Relaxed structures: Tl(0001) on HfO2(111) (baddeleyite structure)

The metal film is strained to fit the substrate, and the learned potential PET-MAD placed it. DFT then relaxed the substrate's upper half and the film's two nearest planes, with the rest of the film rigid.

The strained film alone (56 Tl atoms), relaxed in r2SCAN+rVV10:
56
Lattice="7.2666 0 0 -2.037 20.1058 0 0 0 29.9839" pbc="T T F"
Tl 4.085 2.588 15.734
Tl 2.242 5.469 15.749
Tl 2.164 11.21 15.725
Tl 5.805 11.212 15.697
Tl -1.558 16.946 15.69
Tl 0.454 2.602 15.82
Tl 5.876 5.469 15.792
Tl 0.389 8.349 15.825
Tl 0.292 14.09 15.843
Tl 2.082 16.961 15.78
Tl 3.872 19.836 15.807
Tl 4.01 8.342 15.863
Tl 3.922 14.084 15.861
Tl 0.231 19.833 15.858
Tl 2.326 3.181 18.542
Tl 5.913 3.181 18.549
Tl 0.461 6.034 18.547
Tl 0.366 11.78 18.509
Tl 4.017 11.768 18.52
Tl 0.29 17.529 18.519
Tl 3.959 17.525 18.512
Tl 0.5 0.322 18.585
Tl 4.142 0.297 18.559
Tl 4.084 6.05 18.553
Tl 2.22 8.941 18.59
Tl 5.86 8.933 18.565
Tl -1.48 14.676 18.572
Tl 2.137 14.67 18.586
Tl 0.455 2.456 21.216
Tl 4.089 2.456 21.216
Tl 2.24 5.328 21.216
Tl 5.874 5.328 21.216
Tl 0.392 8.201 21.216
Tl 4.026 8.201 21.216
Tl 2.178 11.073 21.216
Tl 5.811 11.073 21.216
Tl 0.329 13.945 21.216
Tl 3.963 13.945 21.216
Tl -1.519 16.817 21.216
Tl 2.115 16.817 21.216
Tl 0.266 19.69 21.216
Tl 3.9 19.69 21.216
Tl 0.476 0.541 23.974
Tl 4.11 0.541 23.974
Tl 2.261 3.414 23.974
Tl 5.895 3.414 23.974
Tl 0.413 6.286 23.974
Tl 4.047 6.286 23.974
Tl 2.199 9.158 23.974
Tl 5.832 9.158 23.974
Tl 0.35 12.03 23.974
Tl 3.984 12.03 23.974
Tl -1.498 14.903 23.974
Tl 2.136 14.903 23.974
Tl 0.287 17.775 23.974
Tl 3.921 17.775 23.974

The substrate's slab alone (36 Hf and 72 O atoms), relaxed in r2SCAN+rVV10:
108
Lattice="7.2666 0 0 -2.037 20.1058 0 0 0 29.9839" pbc="T T F"
O 3.306 3.54 5.5
O 0.205 10.242 5.5
O 4.37 16.944 5.5
O 6.205 2.864 5.762
O 1.013 5.406 5.832
O 3.104 9.566 5.762
O 5.178 12.107 5.832
O 0.003 16.268 5.762
O 2.077 18.809 5.832
O 4.812 6.222 6.023
O 1.711 12.924 6.023
O -1.39 19.626 6.023
Hf 2.962 5.239 6.432
Hf -0.14 11.941 6.432
Hf 4.026 18.643 6.432
Hf 6.527 4.831 6.505
Hf 3.426 11.533 6.505
Hf 0.325 18.235 6.505
Hf 4.325 2.302 6.684
Hf 1.223 9.004 6.684
Hf 5.389 15.706 6.684
Hf 0.366 1.568 6.77
Hf 4.532 8.27 6.77
Hf 1.431 14.972 6.77
O 5.73 0.674 7.08
O 2.629 7.376 7.08
O -0.473 14.078 7.08
O 2.417 1.566 7.152
O -0.684 8.268 7.152
O 3.481 14.97 7.152
O 4.611 4.088 7.614
O 1.51 10.79 7.614
O -1.591 17.492 7.614
O 0.294 3.426 7.744
O 4.459 10.128 7.744
O 1.358 16.83 7.744
O -0.493 5.786 8.302
O 3.672 12.488 8.302
O 0.571 19.19 8.302
O 2.439 5.121 8.471
O -0.662 11.823 8.471
O 3.503 18.525 8.471
O 0.431 0.906 8.705
O 4.596 7.608 8.705
O 1.495 14.309 8.705
O 4.34 1.839 8.887
O 1.239 8.54 8.887
O 5.405 15.242 8.887
Hf 5.83 0.379 9.336
Hf 2.438 0.87 9.251
Hf 2.729 7.081 9.336
Hf -0.664 7.572 9.251
Hf -0.372 13.783 9.336
Hf 3.502 14.274 9.251
Hf 0.58 4.411 9.484
Hf 4.746 11.113 9.484
Hf 1.645 17.815 9.484
Hf 3.976 3.911 9.625
Hf 0.875 10.613 9.625
Hf 5.04 17.315 9.625
O 2.12 2.937 9.939
O 6.285 9.639 9.939
O 3.184 16.341 9.939
O 5.99 3.876 10.133
O 2.889 10.578 10.133
O -0.212 17.28 10.133
O 0.872 6.367 10.354
O 5.037 13.069 10.354
O 1.936 19.771 10.354
O 3.803 5.709 10.532
O 0.702 12.411 10.532
O 4.868 19.113 10.532
O 6.12 1.36 11.089
O 3.019 8.062 11.089
O -0.082 14.764 11.089
O 1.801 0.697 11.213
O 5.966 7.399 11.213
O 2.865 14.101 11.213
O 4.008 3.23 11.7
O 0.701 4.105 11.739
O 0.907 9.932 11.7
O 4.866 10.807 11.739
O 5.072 16.634 11.7
O 1.765 17.509 11.739
Hf 2.099 2.476 12.145
Hf 6.066 3.216 12.067
Hf 6.264 9.178 12.145
Hf 2.965 9.918 12.067
Hf 3.163 15.88 12.145
Hf -0.136 16.62 12.067
Hf 4.056 6.659 12.323
Hf 0.955 13.361 12.323
Hf 5.12 20.063 12.323
Hf 0.361 6.244 12.393
Hf 4.526 12.946 12.393
Hf 1.425 19.648 12.393
O 5.784 5.262 12.806
O 2.682 11.964 12.806
O -0.419 18.666 12.806
O 2.307 6.079 13.001
O -0.794 12.781 13.001
O 3.371 19.483 13.001
O 0.22 1.923 13.073
O 4.385 8.625 13.073
O 1.284 15.326 13.073
O 3.118 1.24 13.326
O 0.017 7.942 13.326
O 4.182 14.644 13.326

The strained film alone (56 Tl atoms), relaxed in r2SCAN+rVV10:
56
Lattice="7.2666 0 0 -2.037 20.1058 0 0 0 29.9839" pbc="T T F"
Tl 0.389 2.624 15.734
Tl 4.023 2.624 15.734
Tl 2.175 5.497 15.734
Tl 5.808 5.497 15.734
Tl 0.326 8.369 15.734
Tl 3.96 8.369 15.734
Tl 2.112 11.241 15.734
Tl 5.745 11.241 15.734
Tl 0.264 14.113 15.734
Tl 3.897 14.113 15.734
Tl -1.585 16.986 15.734
Tl 2.049 16.986 15.734
Tl 0.2 19.858 15.734
Tl 3.834 19.858 15.734
Tl 0.445 0.345 18.458
Tl 4.079 0.345 18.458
Tl 2.231 3.217 18.458
Tl 5.864 3.217 18.458
Tl 0.383 6.089 18.458
Tl 4.016 6.089 18.458
Tl 2.168 8.962 18.458
Tl 5.801 8.962 18.458
Tl 0.319 11.834 18.458
Tl 3.953 11.834 18.458
Tl 2.105 14.706 18.458
Tl 5.738 14.706 18.458
Tl 0.257 17.578 18.458
Tl 3.89 17.578 18.458
Tl 0.407 2.524 21.088
Tl 4.041 2.524 21.088
Tl 2.193 5.397 21.088
Tl 5.826 5.397 21.088
Tl 0.344 8.269 21.088
Tl 3.978 8.269 21.088
Tl 2.129 11.141 21.088
Tl 5.763 11.141 21.088
Tl 0.281 14.013 21.088
Tl 3.915 14.013 21.088
Tl -1.567 16.886 21.088
Tl 2.067 16.886 21.088
Tl 0.218 19.758 21.088
Tl 3.852 19.758 21.088
Tl 0.428 0.609 23.846
Tl 4.062 0.609 23.846
Tl 2.214 3.482 23.846
Tl 5.847 3.482 23.846
Tl 0.365 6.354 23.846
Tl 3.999 6.354 23.846
Tl 2.15 9.226 23.846
Tl 5.784 9.226 23.846
Tl 0.302 12.098 23.846
Tl 3.936 12.098 23.846
Tl 2.087 14.971 23.846
Tl 5.721 14.971 23.846
Tl 0.239 17.843 23.846
Tl 3.873 17.843 23.846
